Relaxed point defects in Ti2Mo2C3 (C2/m)

Each is one defect in a periodic cell, named by the atoms that it adds and removes. Nearby atoms may have rearranged, and its site needn't be the most stable one. Unless it was free, the lattice is the bulk crystal's, which may come from another functional.

O in place of one C atom (C29Mo20OTi20), relaxed in r2SCAN:
70
Lattice="-3.9902 7.6135 -5.1631 -3.9902 -7.6135 -5.1631 -10.0712 0 0.0068" pbc="T T T"
Ti -14.41 0 -9.68
C -10.737 0 -9.062
C -15.801 -1.519 -9.049
C -15.801 1.519 -9.049
Mo -12.053 -1.517 -8.451
Mo -12.053 1.517 -8.451
Mo -6.99 0 -8.349
Mo -15.016 -4.577 -7.03
Mo -9.983 -3.054 -7.031
Mo -15.013 -1.525 -7.024
Mo -9.975 0 -7.034
Mo -15.013 1.525 -7.024
Mo -9.983 3.054 -7.031
Mo -15.016 4.577 -7.03
C -11.292 -4.572 -6.425
C -6.248 -3.048 -6.43
C -11.286 -1.526 -6.431
C -6.255 0 -6.416
C -11.286 1.526 -6.431
C -6.248 3.048 -6.43
C -11.292 4.572 -6.425
Ti -12.658 -6.085 -5.809
Ti -7.633 -4.575 -5.804
Ti -12.667 -3.051 -5.797
Ti -7.638 -1.532 -5.787
Ti -12.662 0 -5.792
Ti -7.638 1.532 -5.787
Ti -12.667 3.051 -5.797
Ti -7.633 4.575 -5.804
Ti -12.658 6.085 -5.809
C -9.026 -6.093 -5.16
C -3.99 -4.594 -5.163
C -9.026 -3.052 -5.16
C -3.99 -1.53 -5.163
C -9.026 0 -5.16
C -3.99 1.53 -5.163
C -9.026 3.052 -5.16
C -3.99 4.594 -5.163
C -9.026 6.093 -5.16
Ti -5.393 -6.085 -4.51
Ti -10.418 -4.575 -4.516
Ti -5.385 -3.051 -4.523
Ti -10.414 -1.532 -4.532
Ti -5.39 0 -4.527
Ti -10.414 1.532 -4.532
Ti -5.385 3.051 -4.523
Ti -10.418 4.575 -4.516
Ti -5.393 6.085 -4.51
C -6.76 -4.572 -3.895
C -11.803 -3.048 -3.889
C -6.766 -1.526 -3.888
C -11.797 0 -3.903
C -6.766 1.526 -3.888
C -11.803 3.048 -3.889
C -6.76 4.572 -3.895
Mo -3.035 -4.577 -3.29
Mo -8.069 -3.054 -3.288
Mo -3.038 -1.525 -3.295
Mo -8.077 0 -3.285
Mo -3.038 1.525 -3.295
Mo -8.069 3.054 -3.288
Mo -3.035 4.577 -3.29
Mo -11.062 0 -1.97
Mo -5.998 -1.517 -1.868
Mo -5.998 1.517 -1.868
C -2.25 -1.519 -1.271
C -7.314 0 -1.258
C -2.25 1.519 -1.271
Ti -3.641 0 -0.639
O 0 0 0

F in place of one C atom (C29FMo20Ti20), relaxed in r2SCAN:
70
Lattice="-3.9902 7.6135 -5.1631 -3.9902 -7.6135 -5.1631 -10.0712 0 0.0068" pbc="T T T"
Ti -14.417 0.002 -9.685
C -15.807 -1.51 -9.055
C -10.728 0.002 -9.057
C -15.807 1.514 -9.055
Mo -12.063 -1.51 -8.447
Mo -12.063 1.514 -8.447
Mo -6.958 0.002 -8.273
Mo -15.012 -4.584 -7.025
Mo -9.979 -3.053 -7.028
Mo -15.002 -1.531 -7.022
Mo -9.966 0.002 -7.034
Mo -15.002 1.535 -7.022
Mo -9.979 3.057 -7.028
Mo -15.012 4.588 -7.025
C -11.277 -4.56 -6.425
C -6.246 -3.046 -6.43
C -11.284 -1.524 -6.433
C -6.241 0.002 -6.396
C -11.284 1.528 -6.433
C -6.246 3.05 -6.43
C -11.276 4.564 -6.425
Ti -12.601 -6.014 -5.855
Ti -12.601 6.018 -5.855
Ti -7.638 -4.572 -5.812
Ti -12.663 -3.04 -5.793
Ti -7.636 -1.535 -5.776
Ti -12.659 0.002 -5.793
Ti -7.636 1.539 -5.776
Ti -12.663 3.044 -5.793
Ti -7.638 4.576 -5.812
F -14.058 -7.611 -5.155
C -9.022 -6.092 -5.158
C -14.058 -4.602 -5.155
C -9.022 -3.048 -5.158
C -14.058 -1.53 -5.155
C -9.022 0.002 -5.158
C -14.058 1.535 -5.155
C -9.022 3.052 -5.158
C -14.058 4.606 -5.155
C -9.022 6.096 -5.158
Ti -5.443 -6.014 -4.462
Ti -10.406 -4.572 -4.505
Ti -5.381 -3.04 -4.524
Ti -10.408 -1.535 -4.54
Ti -5.386 0.002 -4.523
Ti -10.408 1.539 -4.54
Ti -5.381 3.044 -4.524
Ti -10.406 4.576 -4.505
Ti -5.443 6.018 -4.462
C -6.768 -4.56 -3.891
C -11.799 -3.046 -3.887
C -6.76 -1.524 -3.884
C -11.804 0.002 -3.921
C -6.76 1.528 -3.884
C -11.799 3.05 -3.887
C -6.768 4.564 -3.891
Mo -3.032 -4.584 -3.292
Mo -8.065 -3.053 -3.289
Mo -3.043 -1.531 -3.295
Mo -8.078 0.002 -3.283
Mo -3.043 1.535 -3.295
Mo -8.065 3.057 -3.289
Mo -3.032 4.588 -3.292
Mo -11.087 0.002 -2.044
Mo -5.981 -1.51 -1.87
Mo -5.981 1.514 -1.87
C -2.237 -1.51 -1.262
C -7.316 0.002 -1.26
C -2.237 1.514 -1.262
Ti -3.627 0.002 -0.631

Cl in place of one C atom (C29ClMo20Ti20), relaxed in r2SCAN:
70
Lattice="-3.9902 7.6135 -5.1631 -3.9902 -7.6135 -5.1631 -10.0712 0 0.0068" pbc="T T T"
Ti -14.395 0 -9.69
C -15.769 -1.54 -9.052
C -10.757 0 -9.053
C -15.769 1.54 -9.052
Mo -12.075 -1.519 -8.445
Mo -12.075 1.519 -8.445
Mo -6.888 0 -8.266
Mo -15.025 -4.571 -7.025
Mo -9.974 -3.044 -7.033
Mo -15.001 -1.536 -7.019
Mo -9.978 0 -7.032
Mo -15.001 1.536 -7.019
Mo -9.974 3.044 -7.033
Mo -15.025 4.571 -7.025
C -11.255 -4.532 -6.434
C -6.25 -3.042 -6.427
C -11.29 -1.522 -6.435
C -6.224 0 -6.358
C -11.29 1.522 -6.435
C -6.25 3.042 -6.427
C -11.255 4.532 -6.434
Ti -12.553 -5.978 -5.852
Ti -12.553 5.978 -5.852
Ti -7.653 -4.557 -5.813
Ti -12.666 -3.034 -5.8
Ti -7.634 -1.528 -5.776
Ti -12.671 0 -5.811
Ti -7.634 1.528 -5.776
Ti -12.666 3.034 -5.8
Ti -7.653 4.557 -5.813
C -9.026 -6.086 -5.16
C -3.99 -4.587 -5.163
C -9.026 -3.033 -5.16
C -3.99 -1.533 -5.163
C -9.026 0 -5.16
C -3.99 1.533 -5.163
C -9.026 3.033 -5.16
C -3.99 4.587 -5.163
C -9.026 6.086 -5.16
Ti -5.498 -5.978 -4.467
Ti -10.398 -4.557 -4.507
Ti -5.386 -3.034 -4.519
Ti -10.418 -1.528 -4.543
Ti -5.381 0 -4.508
Ti -10.418 1.528 -4.543
Ti -5.386 3.034 -4.519
Ti -10.398 4.557 -4.507
Ti -5.498 5.978 -4.467
C -11.828 0 -3.962
C -6.796 -4.532 -3.885
C -11.801 -3.042 -3.893
C -6.762 -1.522 -3.885
C -6.762 1.522 -3.885
C -11.801 3.042 -3.893
C -6.796 4.532 -3.885
Mo -3.026 -4.571 -3.294
Mo -8.077 -3.044 -3.286
Mo -3.05 -1.536 -3.301
Mo -8.073 0 -3.287
Mo -3.05 1.536 -3.301
Mo -8.077 3.044 -3.286
Mo -3.026 4.571 -3.294
Mo -11.163 0 -2.054
Mo -5.977 -1.519 -1.874
Mo -5.977 1.519 -1.874
C -2.282 -1.54 -1.268
C -7.295 0 -1.266
C -2.282 1.54 -1.268
Ti -3.656 0 -0.63
Cl 0 0 0

B in place of one C atom (BC29Mo20Ti20), relaxed in r2SCAN:
70
Lattice="-3.9902 7.6135 -5.1631 -3.9902 -7.6135 -5.1631 -10.0712 0 0.0068" pbc="T T T"
Ti -14.407 0 -9.686
C -15.793 -1.521 -9.054
C -10.758 0 -9.054
C -15.793 1.521 -9.054
Mo -7.03 0 -8.477
Mo -12.058 -1.522 -8.445
Mo -12.058 1.522 -8.445
Mo -15.017 -4.577 -7.034
Mo -9.986 -3.046 -7.037
Mo -15.008 -1.557 -7.037
Mo -9.982 0 -7.033
Mo -15.008 1.557 -7.037
Mo -9.986 3.046 -7.037
Mo -15.017 4.577 -7.034
B -6.238 0 -6.457
C -11.284 -4.57 -6.427
C -6.246 -3.052 -6.433
C -11.286 -1.523 -6.427
C -11.286 1.523 -6.427
C -6.246 3.052 -6.433
C -11.284 4.57 -6.427
Ti -12.672 -6.089 -5.802
Ti -7.637 -4.573 -5.796
Ti -12.669 -3.049 -5.791
Ti -7.663 -1.547 -5.785
Ti -12.676 0 -5.792
Ti -7.663 1.547 -5.785
Ti -12.669 3.049 -5.791
Ti -7.637 4.573 -5.796
Ti -12.672 6.089 -5.802
C -9.025 -6.092 -5.158
C -3.99 -4.57 -5.164
C -9.027 -3.051 -5.155
C -14.06 -1.528 -5.158
C -9.03 0 -5.155
C -14.06 1.528 -5.158
C -9.027 3.051 -5.155
C -3.99 4.57 -5.164
C -9.025 6.092 -5.158
Ti -5.381 -6.092 -4.526
Ti -10.416 -4.57 -4.524
Ti -5.378 -3.047 -4.526
Ti -10.418 -1.524 -4.521
Ti -5.355 0 -4.488
Ti -10.418 1.524 -4.521
Ti -5.378 3.047 -4.526
Ti -10.416 4.57 -4.524
Ti -5.381 6.092 -4.526
C -6.766 -4.57 -3.891
C -11.802 -3.047 -3.888
C -6.769 -1.528 -3.886
C -11.805 0 -3.889
C -6.769 1.528 -3.886
C -11.802 3.047 -3.888
C -6.766 4.57 -3.891
Mo -3.034 -4.569 -3.289
Mo -8.068 -3.052 -3.28
Mo -3.028 -1.525 -3.285
Mo -8.061 0 -3.29
Mo -3.028 1.525 -3.285
Mo -8.068 3.052 -3.28
Mo -3.034 4.569 -3.289
Mo -5.991 -1.522 -1.871
Mo -11.03 0 -1.874
Mo -5.991 1.522 -1.871
C -2.26 -1.522 -1.267
C -7.294 0 -1.267
C -2.26 1.522 -1.267
Ti -3.647 0 -0.631
C -10.074 0 -0.006

As in place of one C atom (AsC29Mo20Ti20), relaxed in r2SCAN:
70
Lattice="-3.9902 7.6135 -5.1631 -3.9902 -7.6135 -5.1631 -10.0712 0 0.0068" pbc="T T T"
Ti -14.377 0.002 -9.695
C -15.743 -1.549 -9.046
C -10.783 0.002 -9.047
C -15.743 1.553 -9.046
Mo -12.083 -1.524 -8.438
Mo -12.083 1.528 -8.438
Mo -6.847 0.002 -8.29
Mo -15.026 -4.558 -7.025
Mo -9.967 -3.031 -7.039
Mo -14.99 -1.542 -7.014
Mo -9.981 0.002 -7.039
Mo -14.99 1.546 -7.014
Mo -9.967 3.035 -7.039
Mo -15.026 4.562 -7.025
C -11.238 -4.522 -6.435
C -6.245 -3.038 -6.424
C -11.283 -1.516 -6.432
C -11.283 1.52 -6.432
C -6.245 3.042 -6.424
C -11.238 4.526 -6.435
C -6.202 0.002 -6.348
Ti -12.537 -5.965 -5.837
Ti -7.657 -4.543 -5.81
Ti -12.663 -3.029 -5.801
Ti -7.627 -1.517 -5.779
Ti -12.673 0.002 -5.818
Ti -7.627 1.521 -5.779
Ti -12.663 3.033 -5.802
Ti -7.657 4.547 -5.81
Ti -12.537 5.969 -5.837
As -14.058 -7.612 -5.155
C -9.022 -6.079 -5.158
C -14.058 -4.556 -5.155
C -9.022 -3.021 -5.158
C -14.058 -1.528 -5.155
C -9.022 0.002 -5.158
C -14.058 1.532 -5.155
C -9.022 3.025 -5.158
C -14.058 4.56 -5.155
C -9.022 6.083 -5.158
Ti -5.508 -5.965 -4.48
Ti -10.387 -4.543 -4.507
Ti -5.382 -3.029 -4.515
Ti -10.418 -1.517 -4.538
Ti -5.372 0.002 -4.499
Ti -10.418 1.521 -4.538
Ti -5.382 3.033 -4.515
Ti -10.387 4.547 -4.507
Ti -5.508 5.969 -4.48
C -11.843 0.002 -3.968
C -6.806 -4.522 -3.882
C -11.8 -3.038 -3.893
C -6.761 -1.516 -3.885
C -6.761 1.52 -3.885
C -11.8 3.042 -3.893
C -6.806 4.526 -3.882
Mo -3.019 -4.558 -3.292
Mo -8.077 -3.031 -3.278
Mo -3.055 -1.542 -3.302
Mo -8.063 0.002 -3.278
Mo -3.055 1.546 -3.302
Mo -8.077 3.035 -3.278
Mo -3.019 4.562 -3.292
Mo -11.197 0.002 -2.026
Mo -5.961 -1.524 -1.879
Mo -5.961 1.528 -1.879
C -2.302 -1.549 -1.27
C -7.261 0.002 -1.27
C -2.302 1.553 -1.27
Ti -3.667 0.002 -0.622
